Relaxed structures from a DFT study of an N vacancy near the interface of SiO2 on Si3N4

They can include metastable forms and reference structures, such as a clean host or a free molecule. Learned potentials proposed many of the starting structures, and made any amorphous part.

A periodic cell (H22N161O150Si194, net moment 1 μB), relaxed in HSE06:
527
Lattice="11.3 11.3 0 -11.3 11.3 0 0.0291 0.0511 25.4063" pbc="T T T"
O 6.274 10.181 0.127
Si 6.855 8.669 0.216
N 1.75 6.493 0.26
Si -4.48 8.722 0.321
Si -8.121 9.684 0.343
Si 3.181 9.745 0.316
O 10.52 10.593 0.297
O -2.262 17.18 0.329
O -2.276 5.874 0.368
N -0.621 7.892 0.443
O -4.982 10.279 0.384
O -0.911 10.63 0.434
N 1.776 17.743 0.356
N -0.602 19.158 0.43
O 5.047 5.974 0.642
Si -1.657 2.256 0.689
N 4.176 8.385 0.78
Si -1.851 13.459 0.779
O 5.018 17.228 0.809
N -7.122 8.349 0.858
N 1.645 9.265 0.89
Si -5.112 16.159 0.945
N 1.64 20.517 0.907
Si 1.17 2.017 0.997
O -0.207 2.942 0.959
O -0.386 14.158 0.96
Si 3.533 3.874 1.088
N -7.61 11.093 1.145
N 3.754 11.155 1.104
Si 1.035 13.31 1.071
Si 6.126 16.084 1.1
N -2.994 3.092 1.289
Si 5.486 10.911 1.298
Si 3.446 15.084 1.34
Si -1.277 6.597 1.414
N -3.156 14.354 1.364
Si -1.295 17.898 1.403
Si -5.899 10.975 1.497
O -8.679 13.87 1.453
N -6.16 14.899 1.496
N 6.274 12.319 1.656
O 2.462 13.83 1.664
N 5.07 14.795 1.741
N 6.619 8.007 1.8
N 9.285 12.178 1.819
Si 1.545 6.115 1.88
N -4.678 7.983 1.883
Si 10.636 11.128 1.857
N -0.065 5.485 1.975
Si -0.791 11.122 2.009
N -2.223 12.135 1.992
N -0.114 16.771 2
Si 1.508 17.392 1.973
N 2.783 4.981 2.15
N -5.299 12.415 2.084
Si 7.787 12.894 2.077
N 0.733 0.86 2.174
Si 5.011 8.401 2.349
N 0.588 12.177 2.254
Si -3.704 12.946 2.298
N -4.181 16.654 2.333
N -4.17 5.271 2.437
Si -6.296 8.372 2.423
N 2.708 16.234 2.355
Si 1.29 9.142 2.594
Si 1.185 20.415 2.59
Si 5.529 13.45 2.745
Si -3.225 3.89 2.805
N 5.168 10.034 2.804
Si -3.301 15.281 2.825
N -0.413 21.051 2.83
N -2.116 7.068 2.918
N -0.336 9.723 2.9
N -6.228 9.998 2.919
Si -7.75 10.859 2.922
Si 3.73 11.01 2.893
Si -5.936 13.892 2.874
Si -3.918 18.261 2.915
N -2.155 18.413 2.883
H -1.17 20.377 2.88
Si -3.882 6.912 2.969
H -1.043 9.005 3.016
N 1.544 7.464 3.055
N 1.435 18.786 3.078
H 3.702 6.738 3.323
Si -0.22 4.554 3.422
N 7.098 13.849 3.415
N 2.361 10.159 3.515
N -4.338 14.081 3.543
Si -0.332 15.899 3.465
H 3.685 18.037 3.495
N 1.032 3.37 3.624
Si 2.637 4.069 3.571
N 4.4 7.396 3.628
N -9.093 10.067 3.583
N 4.3 12.557 3.639
N -1.738 3.812 3.718
N -6.896 7.409 3.717
N -1.823 15.135 3.731
Si 0.794 1.665 3.787
N 0.862 14.708 3.762
Si 0.692 12.98 3.853
N -7.324 14.233 3.915
Si 2.368 15.516 3.869
H -1.481 1.859 4.037
H -1.58 13.17 4.127
N -0.753 1.291 4.442
Si -1.565 6.654 4.546
N -0.849 12.575 4.483
Si -1.656 18.003 4.517
N -0.054 5.902 4.623
N -4.448 7.329 4.6
N 6.785 7.33 4.553
N -0.152 17.28 4.649
N 2.539 5.363 4.667
Si 1.491 6.71 4.663
N 2.406 16.941 4.748
Si 1.34 18.195 4.734
N 1.955 12.413 4.906
N -9.236 12.493 4.911
N 3.421 14.8 5.013
N -2.797 5.507 5.12
Si 5.198 7.067 5.122
Si -9.388 10.748 5.147
Si 1.878 10.685 5.102
Si 3.518 13.136 5.113
N -2.877 16.835 5.084
Si -6.034 7.169 5.179
H 7.45 13.738 5.192
H -3.945 13.828 5.257
Si -2.206 3.967 5.442
Si -7.98 13.634 5.472
Si -2.282 15.308 5.46
N 0.316 10.399 5.689
N 0.339 21.749 5.698
Si -1.024 11.591 5.804
Si 10.298 11.628 5.781
N -2.065 19.066 5.819
Si -3.469 6.799 5.921
N -1.985 7.732 5.851
Si -3.541 18.127 5.89
N 4.813 5.503 6.002
N -3.248 14.007 5.99
N 8.098 13.975 5.952
Si 3.312 16.269 5.972
N 4.874 16.938 6.031
Si 3.223 4.751 6.085
N 1.931 7.553 6.126
N 3.048 10.09 6.245
N 1.872 18.989 6.212
N -8.209 10.148 6.255
N -2.38 10.655 6.283
N 8.931 10.68 6.258
H -0.341 4.872 6.354
H -5.742 10.72 6.379
H -0.472 16.304 6.368
N 5.037 8.164 6.508
H 5.521 10.594 6.46
N -1.057 4.217 6.641
N -6.216 8.261 6.553
Si 3.351 8.454 6.749
N 4.172 12.79 6.684
N -1.143 15.603 6.659
Si -7.926 8.522 6.797
N -7.107 12.893 6.752
Si -1.986 9.055 6.888
Si -2.021 20.372 6.866
Si 4.248 11.088 6.986
Si -7.008 11.168 6.952
N -0.588 0.854 7.34
N -0.572 12.135 7.337
N 2.186 5.161 7.425
N -4.278 6.52 7.389
Si 0.361 10.63 7.392
Si -5.527 16.536 7.423
N 2.294 16.461 7.382
Si 5.806 16.544 7.434
N -4.322 17.823 7.362
Si 0.329 21.934 7.397
Si 7.477 13.768 7.537
Si -3.818 13.776 7.585
N 6.068 14.815 7.629
Si 1.8 6.784 7.737
N -3.584 9.127 7.74
N 7.667 9.145 7.692
Si 7.967 10.877 7.724
N -5.207 14.836 7.73
Si 1.849 18.086 7.742
Si -4.952 8.106 7.845
Si 6.305 8.102 7.811
Si -3.313 10.866 7.763
N -4.496 12.153 7.94
N 6.788 12.152 7.897
N -0.557 20.563 7.94
N -0.526 9.27 7.954
N -9.675 11.498 8.14
N 1.638 11.504 8.145
Si 4.681 13.819 8.076
Si -6.604 13.878 8.173
Si -1.041 15.087 8.247
N 0.587 3.127 8.335
Si -1.041 3.77 8.255
N 3.129 7.699 8.31
N 0.592 14.45 8.266
N 3.187 18.982 8.323
Si 0.524 1.47 8.44
Si 0.538 12.787 8.417
N -2.38 2.706 8.511
N -2.353 13.997 8.521
Si 1.966 15.352 8.631
Si 1.937 4.055 8.693
N 4.204 10.829 8.712
N -7.081 10.854 8.684
N 4.875 5.545 8.829
N -8.026 14.413 8.943
N 3.274 14.371 8.871
N 4.926 16.823 8.854
N 0.6 18.239 8.936
N 0.573 6.96 8.957
N -2.411 11.138 9.197
N 8.861 11.136 9.167
Si -5.637 11.662 9.248
Si 5.661 11.654 9.224
Si 0.239 8.607 9.319
Si 0.238 19.889 9.288
Si 4.267 7.018 9.418
N 5.599 8.137 9.429
Si -8.704 10.961 9.424
Si 2.591 10.965 9.444
Si 4.317 18.3 9.436
N -5.661 8.127 9.459
N -1.088 4.86 9.58
Si -1.878 12.736 9.587
Si 9.4 12.729 9.566
N -1.071 16.158 9.587
H -6.038 16.316 9.602
H 5.295 16.269 9.616
N 5.101 13.144 9.7
N -6.208 13.142 9.76
N 1.686 9.552 9.88
N 1.691 20.839 9.854
N -0.229 1.213 9.979
N -0.201 12.558 9.976
H -1.958 4.87 10.09
N 1.68 4.828 10.21
Si 0.229 5.747 10.215
H -1.903 16.101 10.154
N 1.719 16.118 10.163
Si 0.259 17.032 10.199
N -4.826 10.632 10.296
N 6.464 10.63 10.28
Si 3.574 13.589 10.41
Si -7.743 13.585 10.456
Si -3.244 11.165 10.682
Si 8.047 11.156 10.662
N -8.902 12.28 10.669
N 2.413 12.293 10.673
Si -5.419 9.122 10.839
Si 5.861 9.122 10.817
N -0.4 8.691 10.909
N -0.39 19.966 10.881
N 3.849 6.49 11.02
H -2.502 7.049 11.049
N 8.437 12.849 10.965
N -2.853 12.86 10.979
N 3.876 17.784 11.027
H -2.493 18.321 11.033
Si 2.939 16.316 11.345
Si 0.644 0.832 11.375
Si 2.916 5.021 11.371
Si 0.659 12.158 11.378
Si 1.171 9.216 11.477
Si 1.178 20.496 11.454
N -7.647 14.772 11.741
N 3.687 14.774 11.701
Si -1.332 7.548 11.783
N -0.12 17.542 11.836
Si -1.32 18.823 11.761
N -0.141 6.26 11.853
O -4.244 8.734 11.927
O 7.042 8.726 11.898
N -6.819 9.161 11.903
N 4.469 9.164 11.893
N -2.591 10.749 12.239
N 8.708 10.733 12.214
Si -7.525 7.628 12.31
Si 3.761 7.633 12.306
N -10.353 10.653 12.274
N 0.953 10.681 12.284
N 2.038 8.019 12.404
N 2.048 19.305 12.39
Si 9.086 12.447 12.473
Si -2.213 12.461 12.492
N -0.512 1.574 12.591
N -0.511 12.89 12.596
O 2.236 5.433 12.801
O 2.247 16.713 12.774
Si 1.148 6.626 12.944
O -5.693 16.035 12.934
O 5.623 16.036 12.941
Si 1.164 17.909 12.929
Si -3.86 9.932 13.003
Si 7.436 9.919 12.977
N -5.207 11.059 13.026
N 6.094 11.052 13.009
Si 4.544 14.831 13.244
N -1.692 8.172 13.335
Si -6.682 10.236 13.301
Si 4.616 10.237 13.291
Si -6.77 14.835 13.268
N -1.685 19.456 13.309
H -1.129 8.993 13.53
O -8.03 11.116 13.498
O 3.276 11.129 13.503
H -1.124 20.279 13.5
O -5.888 13.539 13.595
O 5.424 13.534 13.569
N -6.633 7.049 13.747
N 4.66 7.051 13.74
O -3.256 12.934 13.67
O 8.052 12.92 13.656
Si -9.588 10.737 13.789
Si 1.718 10.756 13.799
Si -5.282 5.959 13.924
O -3.835 6.75 13.915
Si 6.519 12.433 13.931
Si -5.287 17.263 13.906
O -3.838 18.046 13.88
Si -4.788 12.441 13.951
Si 0.125 1.879 14.125
Si 0.125 13.187 14.13
O 1.196 3.079 14.181
O 1.201 14.381 14.178
O 0.832 6.905 14.52
Si -2.888 7.948 14.537
O 0.848 18.183 14.507
Si -2.885 19.237 14.507
O 3.606 3.739 14.627
N 7.567 9.433 14.628
O -10.362 11.864 14.611
O 0.939 11.876 14.625
O 3.613 15.026 14.602
N -3.736 9.444 14.653
O 1.539 9.439 14.683
O 1.536 20.721 14.675
N -6.453 9.546 14.886
N 4.849 9.544 14.874
O -1.03 2.174 15.191
Si -6.774 7.918 15.235
Si 4.521 7.919 15.228
O -1.032 13.479 15.196
O -5.107 5.164 15.338
O -5.097 16.467 15.317
Si 2.241 3.3 15.413
O 6.398 11.825 15.444
Si 2.254 14.596 15.404
Si 1.54 8.036 15.462
O -4.908 11.83 15.463
Si 1.545 19.318 15.453
Si -5.022 10.193 15.625
Si 6.284 10.189 15.605
O 3.057 7.628 15.825
O 3.061 18.918 15.824
O -2.184 19.066 15.949
O -2.187 7.79 15.981
O -8.892 13.191 16.25
O -5.658 7.409 16.323
O 5.643 7.409 16.31
O 2.424 13.193 16.251
O 1.528 4.391 16.431
O 1.536 15.683 16.421
Si -4.963 5.983 16.721
Si -4.962 17.281 16.702
Si -1.05 2.012 16.79
O -0.801 5.817 16.828
Si -1.05 13.313 16.795
O -0.784 17.116 16.835
O 0.83 8.267 16.886
O 0.843 19.544 16.881
O 8.75 12.903 17.143
O -5.165 9.969 17.236
O 6.145 9.976 17.216
O -2.544 12.88 17.15
Si -1.996 18.103 17.23
O 0.08 0.972 17.269
O -3.47 6.117 17.338
Si -1.998 6.812 17.25
O 0.091 12.289 17.279
O -3.47 17.408 17.325
Si 0.219 4.693 17.383
Si -9.615 12.208 17.374
Si 1.696 12.223 17.384
Si 0.232 15.984 17.379
O -0.695 3.384 17.525
O -9.327 10.589 17.481
O 1.963 10.601 17.502
O -0.707 14.691 17.522
O -5.827 16.449 17.739
O 5.487 16.456 17.774
Si 1.218 9.275 18.108
Si 1.236 20.56 18.095
O -6.623 14.113 18.362
O 4.694 14.139 18.427
Si -3.33 13.103 18.532
Si 7.983 13.111 18.537
Si -5.47 10.784 18.608
Si 5.836 10.798 18.584
O -4.032 14.561 18.585
O 7.289 14.572 18.627
O -1.644 18.831 18.648
O -1.638 7.525 18.677
O 4.388 11.501 18.74
O -4.458 12.006 18.678
O 6.846 12.02 18.666
O -9.039 12.883 18.733
O 2.274 12.904 18.739
Si -5.504 15.227 18.727
O -0.19 21.004 18.725
O -0.203 9.701 18.763
O -6.918 11.486 18.76
Si 5.822 15.248 18.776
O 0.611 5.136 18.871
O 0.659 16.396 18.865
Si -7.474 12.965 19.125
Si 3.837 12.97 19.149
O 2.11 8.426 19.189
O 2.118 19.718 19.192
Si -1.322 20.168 19.527
Si -1.327 8.858 19.573
O 8.568 9.618 19.735
O -2.257 12.807 19.692
O 9.07 12.786 19.679
O -2.749 9.586 19.789
O -5.272 9.856 19.927
O 6.035 9.865 19.897
O 3.852 6.614 20.23
O -5.573 15.938 20.167
O 5.776 15.974 20.212
O 3.85 17.881 20.241
Si 0.735 5.009 20.472
Si 2.51 7.508 20.48
Si 0.771 16.277 20.468
Si 2.514 18.786 20.48
O 1.835 3.847 20.7
O -7.377 13.446 20.662
O 3.927 13.402 20.702
O 1.872 15.127 20.736
Si 7.373 9.876 20.812
O 1.318 6.472 20.911
Si -3.945 9.868 20.859
O 1.319 17.753 20.902
O -0.713 20.071 21.04
Si 4.848 5.639 21.079
O -0.726 8.772 21.093
Si 4.853 16.939 21.123
O -0.667 4.593 21.235
Si -2.352 12.314 21.229
Si 8.967 12.31 21.221
O -0.628 15.844 21.216
Si 3.125 3.278 21.489
O -3.66 11.359 21.481
O 7.656 11.355 21.461
Si 3.15 14.546 21.537
O -1.093 11.386 21.613
O 10.223 11.381 21.631
O 2.85 8.507 21.719
O 2.863 19.765 21.732
O -2.37 2.446 21.975
O 3.982 4.576 21.952
O 5.834 6.532 21.971
O -5.526 6.574 22.043
O 7.277 8.739 21.954
O -4.056 8.756 22.032
O -2.349 13.739 22.001
O 4.017 15.842 21.985
Si -0.481 21.267 22.139
Si -0.489 9.996 22.166
Si -1.296 3.597 22.397
O 1.091 10.316 22.363
Si -1.242 14.867 22.395
O 1.097 21.556 22.39
Si 6.836 7.446 22.84
O -8.67 13.791 22.783
O 2.662 13.767 22.843
O -0.056 2.719 22.916
Si -4.516 7.47 22.927
O -0.013 13.989 22.941
Si 2.152 9.254 22.959
Si 2.161 20.493 22.982
O -3.245 6.549 23.339
O -3.155 17.878 23.253
O -1.189 20.747 23.49
Si 1.355 2.969 23.618
O -2.012 4.369 23.63
O -1.177 9.548 23.556
O -1.923 15.686 23.609
O 1.391 4.655 23.683
Si 1.382 14.242 23.676
O 1.214 8.204 23.771
O 1.451 15.916 23.758
O 1.254 19.419 23.798
O 3.629 6.653 23.923
O 3.68 17.84 24.043
O -8.113 9.794 24.098
O 3.172 9.864 24.072
N 6.111 7.859 24.334
Si -2.984 5.38 24.441
N -5.229 7.9 24.434
Si -2.908 16.713 24.361
Si 2.503 5.572 24.459
Si 2.545 16.788 24.598
H -1.744 1.846 24.715
O 1.402 1.884 24.823
H -1.975 13.021 24.814
O 1.408 13.207 24.917
O -4.312 16.092 24.902
O 3.385 4.307 24.967
O -4.383 4.764 25.032
Si 4.691 7.232 25.047
Si -1.393 9.314 25.138
Si -1.344 20.571 25.083
Si -6.593 7.174 25.165
O 3.357 15.524 25.204
Si 1.026 8.02 25.36
O -2.917 8.934 25.356
O 8.433 8.931 25.366
Si 1.053 19.257 25.387
